Relaxed surfaces of Ti5ON3 (R3m)

Miller indices refer to the conventional cell with roughly a = 6.0 Å, c = 36.4 Å. A slab's termination, or an adsorbate's site, needn't be the most stable one. Unless it was free, the lattice is the bulk crystal's, which may come from another functional.

A (01-15) slab (36 N, 12 O and 60 Ti atoms), relaxed in r2SCAN with the first 36 atoms held:
108
Lattice="5.9589 0 0 2.9794 14.9452 0 0 0 25.4002" pbc="T T F"
N 2.979 0.069 11.635
N 5.959 0.071 11.648
Ti 1.49 1.531 11.624
Ti 4.469 1.531 11.624
O 2.979 3.057 11.646
Ti 1.438 4.496 11.57
Ti 4.521 4.496 11.57
N 5.959 6.012 11.622
N 5.959 9.014 11.634
Ti 4.509 10.559 11.638
Ti 7.408 10.559 11.638
N 2.979 12.006 11.641
N 5.959 12.015 11.639
Ti 4.45 13.53 11.64
Ti 7.468 13.53 11.64
O 2.979 6.009 11.688
Ti 4.534 7.489 11.656
Ti 7.383 7.489 11.656
Ti 5.959 0.046 13.734
Ti 5.959 3.029 13.73
O 1.538 4.572 13.73
O 4.421 4.572 13.73
Ti 5.959 6.069 13.673
N 4.471 7.531 13.741
N 7.447 7.531 13.741
Ti 5.959 8.993 13.72
N 4.464 10.527 13.744
N 7.454 10.527 13.744
Ti 5.959 14.94 13.698
Ti 2.979 2.959 13.753
Ti 2.979 6.161 13.83
Ti 2.979 9.033 13.805
Ti 5.959 12.026 13.778
Ti 2.979 12.065 13.778
N 4.461 13.521 13.757
N 7.457 13.521 13.757
N 2.979 3.038 7.323
N 5.959 3.012 7.328
O 5.959 6.012 7.29
N 2.979 8.936 7.329
N 2.979 11.993 7.301
N 5.959 0.039 7.376
O 5.959 8.996 7.362
N 5.959 14.926 7.356
Ti 1.507 1.556 7.523
Ti 4.452 1.556 7.523
Ti 1.468 4.424 7.549
Ti 4.491 4.424 7.549
Ti 4.366 10.451 7.514
Ti 7.552 10.451 7.514
Ti 4.395 13.559 7.516
Ti 7.523 13.559 7.516
Ti 1.549 7.446 7.551
Ti 4.41 7.446 7.551
N 1.49 1.535 9.531
N 4.468 1.535 9.531
Ti 2.979 3.001 9.536
Ti 5.959 2.995 9.475
Ti 2.979 5.954 9.516
Ti 5.959 5.964 9.515
Ti 2.979 9.051 9.466
N 4.458 10.505 9.532
N 7.46 10.505 9.532
Ti 2.979 11.961 9.52
N 4.471 13.505 9.502
N 7.447 13.505 9.502
Ti 2.979 0.069 9.56
Ti 5.959 0.069 9.582
O 4.497 7.55 9.56
O 7.421 7.55 9.56
Ti 5.959 9.145 9.585
Ti 5.959 11.982 9.587
O 5.959 0.098 15.796
O 5.959 2.973 15.848
N 2.979 3.086 15.825
N 2.979 6.056 15.844
Ti 4.456 7.564 15.847
Ti 7.461 7.564 15.847
Ti 4.489 10.558 15.845
Ti 7.428 10.558 15.845
Ti 1.588 1.498 15.86
Ti 4.371 1.498 15.86
Ti 1.507 4.567 15.872
Ti 4.452 4.567 15.872
N 2.979 9.029 15.874
N 5.959 9.04 15.859
N 2.979 12.034 15.859
N 5.959 12.026 15.853
Ti 4.476 13.498 15.855
Ti 7.442 13.498 15.855
Ti 2.979 0.144 17.805
Ti 5.959 0.134 17.79
Ti 2.979 3.141 17.818
Ti 5.959 3.287 17.826
Ti 2.979 6.074 17.842
Ti 5.959 6.115 17.911
Ti 2.979 9.036 17.873
Ti 5.959 9.014 17.858
Ti 2.979 11.929 17.881
Ti 5.959 11.93 17.871
N 4.472 7.567 18.045
N 7.446 7.567 18.045
O 1.458 1.637 18.077
O 4.501 1.637 18.077
N 1.499 4.578 18.064
N 4.46 4.578 18.064
N 4.472 10.57 18.054
N 7.446 10.57 18.054

A (01-15) slab (36 N, 12 O and 60 Ti atoms), relaxed in r2SCAN with the first 36 atoms held:
108
Lattice="5.9589 0 0 2.9794 14.9452 0 0 0 25.3753" pbc="T T F"
Ti 5.959 0.033 11.57
N 1.488 1.496 11.638
N 4.471 1.496 11.638
Ti 5.959 2.958 11.617
N 1.495 4.491 11.641
N 4.464 4.491 11.641
Ti 5.959 8.904 11.595
Ti 2.979 8.956 11.631
Ti 2.979 11.939 11.627
O 4.517 13.481 11.627
O 7.4 13.481 11.627
Ti 2.979 0.125 11.727
Ti 2.979 2.998 11.702
Ti 2.979 6.029 11.675
Ti 5.959 5.99 11.675
N 1.498 7.485 11.654
N 4.461 7.485 11.654
Ti 5.959 11.869 11.65
Ti 1.49 7.471 13.741
Ti 4.469 7.471 13.741
Ti 4.521 10.435 13.688
Ti 7.397 10.435 13.688
N 5.959 11.952 13.739
N 2.979 0.009 13.751
Ti 1.53 1.553 13.755
Ti 4.429 1.553 13.755
N 2.979 3.009 13.757
N 5.959 3.001 13.758
Ti 1.471 4.525 13.758
Ti 4.488 4.525 13.758
N 2.979 6.009 13.752
N 5.959 6.011 13.766
O 2.979 8.996 13.763
O 2.979 11.949 13.805
Ti 4.534 13.429 13.773
Ti 7.383 13.429 13.773
O 1.454 1.516 7.242
O 4.505 1.516 7.242
N 1.485 4.487 7.342
N 4.474 4.487 7.342
N 4.484 10.465 7.315
N 7.433 10.465 7.315
N 1.488 7.467 7.386
N 4.47 7.467 7.386
Ti 2.979 11.816 7.428
Ti 2.979 3.069 7.539
Ti 5.959 3.082 7.546
Ti 5.959 5.984 7.532
Ti 2.979 8.965 7.537
Ti 5.959 8.965 7.529
Ti 5.959 11.858 7.523
Ti 2.979 14.925 7.545
Ti 2.979 0.14 7.626
Ti 2.979 5.954 7.551
Ti 1.461 1.471 9.518
Ti 4.498 1.471 9.518
N 5.959 2.984 9.542
Ti 1.475 4.497 9.535
Ti 4.484 4.497 9.535
N 2.979 5.999 9.541
N 5.959 5.992 9.52
N 2.979 8.978 9.536
N 5.959 8.996 9.514
Ti 4.437 10.478 9.495
Ti 7.481 10.478 9.495
Ti 4.398 13.401 9.471
Ti 7.52 13.401 9.471
N 5.959 0.013 9.55
Ti 1.509 7.507 9.564
Ti 4.45 7.507 9.564
O 5.959 11.97 9.564
O 5.959 14.86 9.662
Ti 5.959 3.041 15.839
Ti 2.979 5.946 15.839
Ti 5.959 8.959 15.847
O 4.456 10.516 15.843
O 7.462 10.516 15.843
Ti 5.959 12.038 15.781
Ti 5.959 14.925 15.829
Ti 5.959 0.012 15.902
N 1.489 1.515 15.873
N 4.47 1.515 15.873
Ti 2.979 3.03 15.864
N 1.483 4.501 15.869
N 4.476 4.501 15.869
Ti 5.959 5.971 15.851
Ti 2.979 8.928 15.863
N 4.461 13.474 15.856
N 7.457 13.474 15.856
Ti 2.979 12.065 15.971
Ti 4.482 7.555 17.789
Ti 7.435 7.555 17.789
Ti 1.507 1.523 17.86
Ti 4.451 1.523 17.86
Ti 1.45 4.439 17.866
Ti 4.509 4.439 17.866
Ti 4.339 10.43 17.874
Ti 7.579 10.43 17.874
Ti 4.402 13.537 17.885
Ti 7.516 13.537 17.885
N 5.959 0.034 17.997
N 5.959 3.017 18.033
N 2.979 3.064 18.046
O 5.959 6.013 18.089
N 2.979 8.925 18.084
O 5.959 9.046 18.052
N 2.979 11.971 18.119
N 5.959 14.943 18.065

A (01-18) slab (36 N, 12 O and 60 Ti atoms), relaxed in r2SCAN with the first 41 atoms held:
108
Lattice="5.9589 0 0 0 18.4054 0 0 0 24.6228" pbc="T T F"
N 2.979 8.766 10.419
Ti 0 17.919 10.36
Ti 2.979 17.96 10.407
Ti 1.53 10.268 10.777
Ti 4.429 10.268 10.777
Ti 0 2.386 11.094
Ti 2.979 2.46 11.087
N 0 11.677 11.112
N 2.979 11.685 11.112
O 1.442 3.961 11.44
O 4.517 3.961 11.44
Ti 1.471 13.16 11.461
Ti 4.488 13.16 11.461
Ti 2.979 5.431 11.729
N 0 14.605 11.809
N 2.979 14.606 11.795
Ti 0 5.485 11.902
N 1.492 6.839 12.13
N 4.467 6.839 12.13
Ti 1.49 16.031 12.12
Ti 4.469 16.031 12.12
Ti 2.979 8.267 12.444
Ti 0 8.287 12.537
O 2.979 17.511 12.491
Ti 1.438 0.524 12.748
Ti 4.521 0.524 12.748
N 1.485 9.754 12.819
N 4.474 9.754 12.819
N 0 1.988 13.146
O 2.979 1.97 13.209
Ti 0 11.244 13.205
Ti 2.979 11.206 13.196
Ti 1.424 3.418 13.517
Ti 4.534 3.418 13.517
N 1.481 12.666 13.519
N 4.478 12.666 13.519
N 0 4.907 13.846
Ti 0 14.102 13.834
Ti 2.979 14.06 13.787
Ti 1.449 6.41 14.204
Ti 4.509 6.41 14.204
Ti 1.488 14.261 7.546
Ti 4.471 14.261 7.546
N 0 15.59 7.646
N 2.979 15.589 7.642
O 1.525 7.901 7.836
O 4.434 7.901 7.836
Ti 2.979 6.371 7.9
Ti 0 6.531 8.023
Ti 1.501 17.054 8.145
Ti 4.457 17.054 8.145
N 0 0.072 8.277
N 2.979 0.115 8.286
Ti 0 9.307 8.485
Ti 2.979 9.294 8.489
N 1.493 10.695 8.626
N 4.465 10.695 8.626
Ti 1.462 1.381 8.815
Ti 4.497 1.381 8.815
O 0 2.92 8.94
Ti 0 12.043 9.046
Ti 2.979 12.054 9.029
Ti 1.528 4.295 9.321
Ti 4.431 4.295 9.321
N 1.489 13.626 9.375
N 4.47 13.626 9.375
N 2.979 5.8 9.772
Ti 0 15.097 9.83
Ti 2.979 15.102 9.818
O 0 5.73 9.858
Ti 1.522 7.288 10.055
Ti 4.437 7.288 10.055
N 1.495 16.53 10.105
N 4.464 16.53 10.105
N 0 7.825 14.534
N 2.979 7.819 14.511
Ti 0 17.012 14.501
Ti 2.979 16.964 14.505
O 1.547 0.155 14.865
O 4.411 0.155 14.865
Ti 1.499 9.307 14.86
Ti 4.459 9.307 14.86
Ti 0 1.667 15.182
N 0 10.756 15.252
N 2.979 10.768 15.256
Ti 1.448 12.198 15.541
Ti 4.511 12.198 15.541
Ti 2.979 1.699 15.588
N 1.493 3.014 15.618
N 4.466 3.014 15.618
Ti 0 4.505 15.8
Ti 2.979 4.525 15.853
O 0 13.635 16.011
Ti 1.475 15.117 16.061
Ti 4.484 15.117 16.061
N 1.492 5.874 16.331
N 4.467 5.874 16.331
Ti 0 7.307 16.483
Ti 2.979 7.305 16.457
N 2.979 16.33 16.65
O 0 16.429 16.69
Ti 1.581 17.821 16.707
Ti 4.378 17.821 16.707
N 1.491 8.755 17.008
N 4.468 8.755 17.008
Ti 0 10.065 17.148
Ti 2.979 10.09 17.115
N 2.979 0.693 17.176

A (01-18) slab (36 N, 12 O and 60 Ti atoms), relaxed in r2SCAN with the first 44 atoms held:
108
Lattice="5.9589 0 0 0 18.4054 0 0 0 26.0142" pbc="T T F"
O 1.442 14.65 11.131
O 4.517 14.65 11.131
Ti 1.471 5.443 11.151
Ti 4.488 5.443 11.151
Ti 2.979 16.12 11.419
N 0 6.888 11.499
N 2.979 6.889 11.486
Ti 0 16.173 11.593
Ti 1.49 8.315 11.81
Ti 4.469 8.315 11.81
N 1.492 17.528 11.821
N 4.467 17.528 11.821
Ti 2.979 0.55 12.135
Ti 0 0.57 12.227
O 2.979 9.794 12.182
Ti 1.438 11.212 12.438
Ti 4.521 11.212 12.438
N 1.485 2.037 12.51
N 4.474 2.037 12.51
N 0 12.676 12.836
Ti 0 3.527 12.896
Ti 2.979 3.489 12.887
O 2.979 12.658 12.899
N 1.481 4.949 13.209
N 4.478 4.949 13.209
Ti 1.424 14.106 13.208
Ti 4.534 14.106 13.208
Ti 2.979 6.344 13.477
Ti 0 6.385 13.524
N 0 15.596 13.536
Ti 1.449 17.098 13.894
Ti 4.509 17.098 13.894
N 0 0.11 14.23
N 2.979 0.102 14.229
Ti 2.979 9.217 14.211
Ti 0 9.29 14.204
Ti 1.509 1.585 14.578
Ti 4.45 1.585 14.578
O 1.538 10.792 14.558
O 4.421 10.792 14.558
Ti 0 12.262 14.846
N 0 3.031 14.913
N 2.979 3.03 14.926
Ti 2.979 12.315 15.019
O 1.528 0.251 7.552
O 4.431 0.251 7.552
Ti 2.979 17.105 7.617
Ti 0 17.3 7.757
Ti 2.979 1.65 8.205
Ti 0 1.661 8.206
N 1.496 3.064 8.325
N 4.463 3.064 8.325
Ti 2.979 4.452 8.842
Ti 0 4.427 8.857
O 0 13.861 8.868
N 1.49 5.923 9.045
N 4.469 5.923 9.045
Ti 1.554 14.995 9.007
Ti 4.404 14.995 9.007
Ti 0 7.332 9.548
Ti 2.979 7.338 9.533
O 0 16.478 9.543
N 2.979 16.546 9.473
N 1.504 8.824 9.674
N 4.454 8.824 9.674
Ti 1.519 18.035 9.776
Ti 4.44 18.035 9.776
N 2.979 1.095 10.131
Ti 0 10.08 10.109
Ti 2.979 10.137 10.182
Ti 1.503 2.556 10.467
Ti 4.456 2.556 10.467
Ti 0 12.974 10.713
N 0 3.995 10.813
N 2.979 3.999 10.784
Ti 2.979 13.109 10.811
Ti 1.453 4.499 15.217
Ti 4.506 4.499 15.217
N 1.488 13.664 15.236
N 4.471 13.664 15.236
Ti 0 15.065 15.538
Ti 2.979 15.092 15.619
O 0 5.961 15.706
Ti 1.477 7.475 15.781
Ti 4.482 7.475 15.781
N 1.492 16.546 15.929
N 4.467 16.546 15.929
Ti 0 18.026 16.269
Ti 2.979 18.053 16.272
N 2.979 8.737 16.375
O 0 8.861 16.379
Ti 1.611 10.234 16.504
Ti 4.348 10.234 16.504
N 1.492 1.088 16.638
N 4.467 1.088 16.638
Ti 0 2.44 16.913
Ti 2.979 2.474 16.909
N 2.979 11.668 17.075
Ti 1.553 13.231 17.222
Ti 4.406 13.231 17.222
N 0 14.53 17.719
N 2.979 14.588 17.663
Ti 1.476 16.045 17.856
Ti 4.483 16.045 17.856
N 0 17.461 18.389
N 2.979 17.452 18.395
Ti 1.495 0.395 18.526
Ti 4.464 0.395 18.526

A (01-12) slab (36 N, 12 O and 60 Ti atoms), relaxed in r2SCAN with the first 49 atoms held:
108
Lattice="5.9589 0 0 0 12.6973 0 0 0 30.0944" pbc="T T F"
Ti 1.509 5.671 11.824
Ti 4.45 5.671 11.824
O 1.442 12.012 11.805
O 4.517 12.012 11.805
N 0 4.241 12.327
N 2.979 4.234 12.331
Ti 2.979 10.557 12.317
Ti 0 10.499 12.363
Ti 1.449 2.867 12.809
Ti 4.509 2.867 12.809
N 0 1.409 13.319
Ti 0 7.684 13.296
Ti 2.979 7.745 13.313
N 1.498 6.365 13.823
N 4.461 6.365 13.823
Ti 1.424 12.675 13.846
Ti 4.534 12.675 13.846
Ti 0 4.963 14.34
Ti 2.979 4.999 14.327
N 0 11.271 14.306
O 2.979 11.29 14.369
N 1.495 3.537 14.806
N 4.464 3.537 14.806
Ti 1.438 9.824 14.761
Ti 4.521 9.824 14.761
Ti 0 2.083 15.293
O 2.979 8.492 15.31
Ti 2.979 2.149 15.36
N 1.488 0.711 15.8
N 4.471 0.711 15.8
Ti 1.49 7.046 15.797
Ti 4.469 7.046 15.797
Ti 0 12.007 16.221
N 0 5.677 16.305
N 2.979 5.67 16.293
Ti 2.979 12.145 16.339
Ti 1.471 4.272 16.792
Ti 4.488 4.272 16.792
O 1.538 10.613 16.772
O 4.421 10.613 16.772
N 0 2.836 17.298
N 2.979 2.843 17.294
Ti 2.979 9.101 17.33
Ti 0 9.158 17.285
Ti 1.53 1.469 17.777
Ti 4.429 1.469 17.777
N 2.979 0.011 18.286
Ti 0 6.346 18.281
Ti 2.979 6.286 18.263
Ti 2.979 11.746 7.602
Ti 0 11.859 7.591
N 2.979 2.596 8.412
Ti 2.979 9.033 8.422
Ti 0 9.123 8.506
Ti 1.584 1.378 8.812
Ti 4.375 1.378 8.812
N 1.476 7.738 8.754
N 4.482 7.738 8.754
Ti 0 6.417 9.433
Ti 2.979 6.401 9.443
N 2.979 12.675 9.378
O 0 12.647 9.481
N 1.483 4.977 9.799
N 4.476 4.977 9.799
Ti 1.541 11.212 9.842
Ti 4.418 11.212 9.842
Ti 2.979 3.563 10.138
Ti 0 3.634 10.35
O 0 9.87 10.41
N 1.494 2.127 10.77
N 4.465 2.127 10.77
Ti 1.519 8.463 10.816
Ti 4.44 8.463 10.816
Ti 2.979 0.731 11.258
N 0 7.073 11.311
N 2.979 7.064 11.331
Ti 0 0.853 11.36
N 1.479 4.957 18.782
N 4.48 4.957 18.782
Ti 1.563 11.271 18.864
Ti 4.396 11.271 18.864
Ti 0 3.572 19.238
Ti 2.979 3.555 19.257
N 2.979 9.843 19.331
O 0 9.917 19.323
N 1.483 2.144 19.76
N 4.476 2.144 19.76
Ti 1.466 8.445 19.755
Ti 4.493 8.445 19.755
Ti 2.979 0.708 20.222
Ti 0 0.733 20.28
O 0 7.037 20.389
Ti 1.446 5.552 20.688
Ti 4.513 5.552 20.688
N 1.485 11.986 20.779
N 4.474 11.986 20.779
N 0 4.281 21.313
N 2.979 4.352 21.306
Ti 2.979 10.477 21.281
Ti 0 10.545 21.394
Ti 1.499 2.831 21.634
Ti 4.46 2.831 21.634
O 1.464 9.32 21.628
O 4.495 9.32 21.628
N 0 1.488 22.278
N 2.979 1.507 22.319
Ti 1.493 0.159 22.553
Ti 4.465 0.159 22.553

A (0 1 -1 11) slab (48 N, 16 O and 80 Ti atoms), relaxed in r2SCAN with the first 75 atoms held:
144
Lattice="5.9589 0 0 2.9794 22.526 0 0 0 28.9904" pbc="T T F"
N 2.979 18.675 11.583
N 5.959 18.667 11.581
Ti 2.979 2.425 11.788
Ti 5.959 2.459 11.841
N 4.467 13.731 11.852
N 7.45 13.731 11.852
N 5.959 8.781 12.118
O 2.979 8.754 12.178
Ti 4.488 20.08 12.152
Ti 7.429 20.08 12.152
Ti 2.979 15.094 12.38
Ti 5.959 15.099 12.474
Ti 1.424 10.138 12.702
Ti 4.534 10.138 12.702
N 2.979 21.458 12.703
N 5.959 21.455 12.716
Ti 2.979 5.153 12.95
Ti 5.959 5.226 12.954
N 4.474 16.507 12.977
N 7.443 16.507 12.977
Ti 1.49 0.291 13.24
Ti 4.469 0.291 13.24
N 5.959 11.56 13.254
O 1.538 6.656 13.532
O 4.421 6.656 13.532
Ti 2.979 17.884 13.57
Ti 5.959 17.92 13.585
O 5.959 1.698 13.832
Ti 4.509 12.991 13.836
Ti 7.408 12.991 13.836
Ti 5.959 8.066 14.041
N 4.478 19.278 14.111
N 7.44 19.278 14.111
Ti 2.979 8.092 14.221
Ti 1.541 3.06 14.302
Ti 4.418 3.06 14.302
N 2.979 14.332 14.381
N 5.959 14.34 14.383
Ti 2.979 20.616 14.588
Ti 5.959 20.65 14.641
N 1.488 9.396 14.652
N 4.471 9.396 14.652
N 2.979 4.446 14.918
O 5.959 4.419 14.978
Ti 4.45 15.745 14.952
Ti 7.468 15.745 14.952
Ti 5.959 10.759 15.18
Ti 2.979 10.765 15.274
Ti 1.555 5.803 15.502
Ti 4.404 5.803 15.502
N 2.979 17.12 15.516
N 5.959 17.123 15.503
Ti 5.959 0.818 15.75
Ti 2.979 0.891 15.754
N 4.464 12.172 15.777
N 7.454 12.172 15.777
Ti 4.469 18.483 16.04
Ti 7.448 18.483 16.04
N 2.979 7.226 16.054
O 1.442 2.322 16.332
O 4.517 2.322 16.332
Ti 5.959 13.549 16.37
Ti 2.979 13.585 16.385
Ti 1.53 8.656 16.636
Ti 4.429 8.656 16.636
O 5.959 19.889 16.632
Ti 2.979 3.731 16.841
N 4.461 14.943 16.911
N 7.457 14.943 16.911
Ti 5.959 3.757 17.021
Ti 4.418 21.251 17.102
Ti 7.5 21.251 17.102
N 2.979 10.006 17.183
N 5.959 9.997 17.181
Ti 5.959 16.281 17.388
Ti 2.979 13.97 7.612
Ti 5.959 14.145 7.781
O 4.427 15.511 7.793
O 7.49 15.511 7.793
O 5.959 10.485 8.373
Ti 4.422 11.702 8.646
Ti 7.496 11.702 8.646
Ti 2.979 16.789 8.659
Ti 5.959 16.802 8.651
N 4.462 18.17 9.001
N 7.456 18.17 9.001
O 5.959 13.041 9.422
N 2.979 13.126 9.377
Ti 5.959 19.435 9.734
Ti 2.979 19.458 9.735
Ti 4.438 14.543 9.899
Ti 7.48 14.543 9.899
Ti 5.959 9.45 10.066
N 4.469 20.891 10.157
N 7.449 20.891 10.157
Ti 2.979 9.809 10.473
N 2.979 15.932 10.475
O 4.602 11.01 10.702
O 7.315 11.01 10.702
Ti 2.979 22.234 10.851
Ti 5.959 22.235 10.868
Ti 4.456 17.318 11.031
Ti 7.461 17.318 11.031
N 1.483 1.176 11.216
N 4.476 1.176 11.216
O 2.979 6.229 11.191
Ti 2.979 12.397 11.251
Ti 1.424 7.343 11.437
Ti 4.535 7.343 11.437
Ti 5.959 12.409 11.407
N 1.491 5.047 17.44
N 4.468 5.047 17.44
Ti 2.979 16.296 17.392
O 2.979 0.055 17.82
Ti 4.48 11.395 17.771
Ti 7.438 11.395 17.771
N 2.979 22.476 17.835
Ti 2.979 6.381 17.957
Ti 5.959 6.397 18.037
Ti 1.372 1.409 18.144
Ti 4.587 1.409 18.144
N 2.979 12.782 18.35
N 5.959 12.786 18.357
N 1.489 7.785 18.562
N 4.47 7.785 18.562
Ti 4.463 14.108 18.795
Ti 7.454 14.108 18.795
N 5.959 2.772 18.918
Ti 2.979 9.194 19.127
Ti 5.959 9.211 19.14
Ti 1.426 4.305 19.332
Ti 4.533 4.305 19.332
N 1.492 10.575 19.731
N 4.467 10.575 19.731
N 2.979 5.51 20.021
N 5.959 5.571 19.98
Ti 2.979 11.892 20.213
Ti 5.959 11.88 20.226
Ti 1.503 6.985 20.389
Ti 4.456 6.985 20.389
N 2.979 8.298 21.135
N 5.959 8.286 21.142
Ti 1.483 9.592 21.484
Ti 4.476 9.592 21.484

A (0 1 -1 11) slab (48 N, 16 O and 80 Ti atoms), relaxed in r2SCAN with the first 81 atoms held:
144
Lattice="5.9589 0 0 2.9794 22.526 0 0 0 29.5082" pbc="T T F"
Ti 2.979 2.095 11.592
N 2.979 8.45 11.834
N 5.959 8.453 11.82
Ti 4.534 19.66 11.82
Ti 7.383 19.66 11.82
N 1.495 3.502 12.094
N 4.464 3.502 12.094
Ti 2.979 14.674 12.068
Ti 5.959 14.748 12.072
Ti 1.49 9.813 12.358
Ti 4.469 9.813 12.358
N 5.959 21.082 12.371
O 4.421 16.178 12.65
O 7.497 16.178 12.65
Ti 2.979 4.916 12.702
Ti 5.959 4.88 12.688
O 5.959 11.219 12.95
Ti 4.509 22.512 12.954
Ti 7.408 22.512 12.954
N 1.498 6.273 13.228
N 4.461 6.273 13.228
Ti 5.959 17.587 13.159
Ti 2.979 17.613 13.338
Ti 4.418 12.582 13.419
Ti 7.5 12.582 13.419
N 2.979 1.336 13.501
N 5.959 1.328 13.499
Ti 5.959 7.611 13.705
Ti 2.979 7.645 13.758
N 4.471 18.917 13.77
N 7.447 18.917 13.77
N 2.979 13.968 14.035
Ti 1.471 2.74 14.07
Ti 4.488 2.74 14.07
O 5.959 13.941 14.095
Ti 5.959 20.281 14.297
Ti 2.979 20.286 14.392
N 2.979 4.118 14.62
N 5.959 4.115 14.634
Ti 4.404 15.325 14.62
Ti 7.514 15.325 14.62
Ti 5.959 10.339 14.868
Ti 2.979 10.413 14.872
N 4.464 21.694 14.894
N 7.454 21.694 14.894
Ti 1.49 5.478 15.158
Ti 4.469 5.478 15.158
N 2.979 16.747 15.171
O 4.517 11.843 15.45
O 7.4 11.843 15.45
Ti 2.979 0.545 15.488
Ti 5.959 0.581 15.502
O 2.979 6.884 15.75
Ti 4.429 18.177 15.754
Ti 7.489 18.177 15.754
N 1.481 1.939 16.028
N 4.478 1.939 16.028
Ti 2.979 13.252 15.959
Ti 5.959 13.278 16.138
Ti 1.438 8.247 16.219
Ti 4.521 8.247 16.219
N 2.979 19.527 16.301
N 5.959 19.519 16.299
Ti 2.979 3.276 16.505
Ti 5.959 3.31 16.558
N 4.467 14.582 16.57
N 7.45 14.582 16.57
N 5.959 9.633 16.835
O 2.979 9.606 16.895
Ti 4.488 20.931 16.87
Ti 7.429 20.931 16.87
Ti 2.979 15.946 17.098
Ti 5.959 15.951 17.192
Ti 4.534 10.99 17.42
Ti 7.383 10.99 17.42
N 2.979 22.31 17.42
N 5.959 22.307 17.434
Ti 2.979 6.004 17.668
Ti 5.959 6.078 17.672
N 4.474 17.359 17.694
N 7.443 17.359 17.694
O 5.959 20.191 7.545
Ti 4.407 21.245 8.101
Ti 7.511 21.245 8.101
N 5.959 0.197 8.414
O 2.979 0.365 8.421
Ti 1.395 1.502 9.129
Ti 4.563 1.502 9.129
Ti 5.959 18.95 9.21
N 5.959 2.99 9.484
Ti 2.979 19.172 9.463
O 4.572 20.487 9.908
O 7.346 20.487 9.908
Ti 1.418 4.329 10.267
Ti 4.541 4.329 10.267
O 2.979 15.667 10.324
Ti 2.979 21.906 10.411
Ti 5.959 21.976 10.506
N 2.979 5.647 10.629
Ti 4.542 16.813 10.56
Ti 7.376 16.813 10.56
N 5.959 5.698 10.673
N 1.48 0.74 10.998
N 4.479 0.74 10.998
N 5.959 18.271 11.2
O 2.979 18.255 11.307
Ti 1.502 7.05 11.381
Ti 4.457 7.05 11.381
Ti 5.959 2.093 11.522
Ti 1.484 1.117 17.917
Ti 4.475 1.117 17.917
N 5.959 12.399 17.946
Ti 2.979 18.737 18.301
Ti 5.959 18.754 18.309
O 1.528 7.433 18.363
O 4.431 7.433 18.363
Ti 4.483 13.784 18.516
Ti 7.434 13.784 18.516
Ti 5.959 8.894 18.676
Ti 2.979 9.015 18.779
N 4.469 20.133 18.868
N 7.449 20.133 18.868
N 2.979 15.142 19.078
N 5.959 15.13 19.075
Ti 5.959 21.45 19.318
Ti 2.979 21.459 19.303
N 1.49 10.151 19.438
N 4.469 10.151 19.438
Ti 4.46 16.558 19.635
Ti 7.458 16.558 19.635
Ti 5.959 11.627 19.799
Ti 2.979 11.645 19.876
N 2.979 17.934 20.247
N 5.959 17.926 20.242
N 4.467 12.909 20.542
N 7.451 12.909 20.542
Ti 4.479 19.242 20.738
Ti 7.439 19.242 20.738
Ti 2.979 14.301 20.892
Ti 5.959 14.311 20.913
N 4.47 15.653 21.655
N 7.448 15.653 21.655
Ti 2.979 16.929 21.993
Ti 5.959 16.946 21.999

A (01-12) slab (36 N, 12 O and 60 Ti atoms), relaxed in r2SCAN with the first 41 atoms held:
108
Lattice="5.9589 0 0 0 12.6973 0 0 0 29.1159" pbc="T T F"
Ti 1.53 4.265 11.831
Ti 4.429 4.265 11.831
N 2.979 2.808 12.341
Ti 0 9.143 12.335
Ti 2.979 9.082 12.317
N 1.481 7.764 12.845
N 4.478 7.764 12.845
Ti 1.555 1.376 12.868
Ti 4.404 1.376 12.868
Ti 0 6.398 13.349
N 2.979 12.669 13.327
Ti 2.979 6.361 13.361
O 0 12.688 13.39
N 1.485 4.935 13.828
N 4.474 4.935 13.828
Ti 1.541 11.222 13.782
Ti 4.418 11.222 13.782
Ti 2.979 3.481 14.315
O 0 9.89 14.332
Ti 0 3.547 14.382
N 1.492 2.109 14.821
N 4.467 2.109 14.821
Ti 1.49 8.444 14.818
Ti 4.469 8.444 14.818
Ti 2.979 0.708 15.243
N 0 7.068 15.314
N 2.979 7.075 15.327
Ti 0 0.846 15.36
Ti 1.509 5.671 15.813
Ti 4.45 5.671 15.813
O 1.442 12.012 15.794
O 4.517 12.012 15.794
N 0 4.241 16.316
N 2.979 4.234 16.32
Ti 2.979 10.557 16.307
Ti 0 10.499 16.352
Ti 1.449 2.867 16.798
Ti 4.509 2.867 16.798
N 0 1.409 17.308
Ti 0 7.684 17.285
Ti 2.979 7.745 17.302
N 0 3.964 7.463
Ti 0 10.385 7.463
Ti 2.979 10.427 7.619
N 1.492 9.109 7.788
N 4.467 9.109 7.788
Ti 1.384 2.797 8.01
Ti 4.574 2.797 8.01
N 0 1.323 8.309
O 2.979 1.391 8.411
Ti 0 7.79 8.495
Ti 2.979 7.784 8.497
N 1.497 6.37 8.837
N 4.462 6.37 8.837
Ti 1.433 12.685 8.812
Ti 4.526 12.685 8.812
Ti 0 4.997 9.208
Ti 2.979 5.042 9.371
O 2.979 11.317 9.379
N 1.478 3.542 9.845
N 4.481 3.542 9.845
Ti 1.447 9.883 9.847
Ti 4.511 9.883 9.847
Ti 0 2.103 10.329
Ti 2.979 2.23 10.413
N 0 8.463 10.376
N 2.979 8.479 10.357
O 1.542 0.713 10.839
O 4.417 0.713 10.839
Ti 1.468 7.073 10.888
Ti 4.491 7.073 10.888
N 0 5.64 11.331
N 2.979 5.646 11.326
Ti 0 11.97 11.348
Ti 2.979 11.911 11.376
N 1.488 6.377 17.842
N 4.471 6.377 17.842
Ti 1.44 0.015 17.853
Ti 4.519 0.015 17.853
Ti 0 4.961 18.284
Ti 2.979 5 18.253
N 0 11.305 18.286
O 2.979 11.272 18.317
N 1.497 3.539 18.788
N 4.462 3.539 18.788
Ti 1.423 9.84 18.798
Ti 4.536 9.84 18.798
O 2.979 8.424 19.219
Ti 0 2.082 19.251
Ti 2.979 2.118 19.313
N 1.491 0.692 19.803
N 4.468 0.692 19.803
Ti 1.503 6.92 19.872
Ti 4.456 6.92 19.872
N 2.979 5.617 20.344
Ti 0 11.961 20.254
Ti 2.979 12.028 20.326
N 0 5.659 20.365
Ti 1.484 4.189 20.665
Ti 4.475 4.189 20.665
O 1.497 10.633 20.889
O 4.462 10.633 20.889
Ti 0 9.224 21.033
Ti 2.979 9.234 20.955
N 2.979 2.852 21.314
N 0 2.861 21.352
Ti 1.486 1.537 21.605
Ti 4.473 1.537 21.605
